Relaxed crystal structures

UMoSi (Pnma), relaxed in r2SCAN:
{"group": "Pnma", "cell": {"a": 7.697, "b": 3.442, "c": 7.935}, "sites": [["U", "4c", 0.0169, 0.25, 0.1294], ["Mo", "4c", 0.124, 0.25, 0.5758], ["Si", "4c", 0.2925, 0.25, 0.861]]}
